Relaxed point defects in PuBN2 (R-3c)

Each is one defect in a periodic cell, named by the atoms that it adds and removes. Nearby atoms may have rearranged, and its site needn't be the most stable one. Unless it was free, the lattice is the bulk crystal's, which may come from another functional.

One N vacancy (B24N47Pu24, net moment 121 μB), relaxed in r2SCAN:
95
Lattice="6.0006 -3.4644 -9.1738 0 6.9289 -9.1738 0 0 27.5213" pbc="T T T"
N 5.281 2.181 -13.201
B 4.572 3.46 -13.202
Pu 5.403 0 -12.041
B 5.272 2.258 -9.756
N 4.522 3.517 -9.797
N 4.539 0.98 -9.717
Pu 2.717 4.678 -8.568
Pu 3.308 1.194 -7.478
N 0.799 5.661 -7.474
B 5.323 -2.211 -7.442
N 4.584 -0.944 -7.421
N 5.268 2.167 -6.327
N 3.087 3.433 -6.306
B 4.555 3.447 -6.319
Pu 5.399 -0.012 -5.188
N 2.919 -0.037 -5.115
N 5.281 -2.191 -4.032
Pu 2.696 2.239 -4.043
N 1.467 4.392 -4.004
B 0.743 5.672 -4.008
Pu 3.328 -1.226 -2.869
B 5.267 2.214 -2.867
N 4.507 3.464 -2.867
N 4.541 0.936 -2.827
N 1.5 0.005 -1.739
B 0.743 1.256 -1.726
N 1.467 2.537 -1.729
Pu 2.696 4.69 -1.69
Pu 3.345 1.245 -0.648
N 0.735 5.692 -0.573
B 5.278 -2.162 -0.549
N 4.537 -0.887 -0.475
Pu 0.607 3.487 0.542
N 5.26 2.199 0.587
N 3.087 3.496 0.572
B 4.555 3.482 0.586
B 1.482 0 1.72
Pu 5.483 0 1.72
N 0.799 1.268 1.74
Pu 2.717 2.251 2.834
N 1.469 4.387 2.849
N 5.26 -2.199 2.854
B 0.728 5.659 2.863
N 4.537 0.887 3.915
B 5.278 2.162 3.989
Pu 3.345 -1.245 4.088
N 4.522 3.412 4.064
B 0.746 1.249 5.149
N 1.472 2.527 5.134
N 1.5 -0.005 5.179
Pu 2.688 4.665 5.157
B 5.267 -2.214 6.307
N 4.541 -0.936 6.267
Pu 3.328 1.226 6.309
N 0.727 5.652 6.283
Pu 0.626 3.467 7.421
N 5.281 2.191 7.472
N 3.099 3.473 7.463
B 4.572 3.469 7.468
B 1.449 0.042 8.595
N 2.919 0.037 8.555
Pu 5.399 0.012 8.628
N 0.74 1.324 8.633
N 1.472 4.421 9.742
B 0.726 5.691 9.736
N 5.268 -2.167 9.767
Pu 2.73 2.272 9.764
Pu 3.308 -1.194 10.918
N 4.584 0.944 10.861
B 5.323 2.211 10.882
N 4.58 3.464 10.894
N 1.472 2.508 12.046
Pu 2.73 4.657 12.024
N 1.479 -0.017 12.075
B 0.726 1.238 12.051
B 5.272 -2.258 13.196
N 4.539 -0.98 13.157
Pu 3.317 1.191 13.205
N 0.74 5.605 13.155
N 3.099 3.456 14.325
Pu 0.626 3.461 14.367
B 1.439 0 15.481
N 2.911 0 15.481
N 0.727 1.277 15.505
N 5.281 -2.181 16.641
Pu 2.688 2.264 16.631
B 0.746 5.68 16.638
N 1.472 4.402 16.654
Pu 3.317 -1.191 17.756
N 1.479 0.017 18.886
B 0.728 1.27 18.925
N 1.469 2.542 18.938
Pu 0.607 3.442 21.246
B 1.449 -0.042 22.367
N 0.735 1.237 22.361
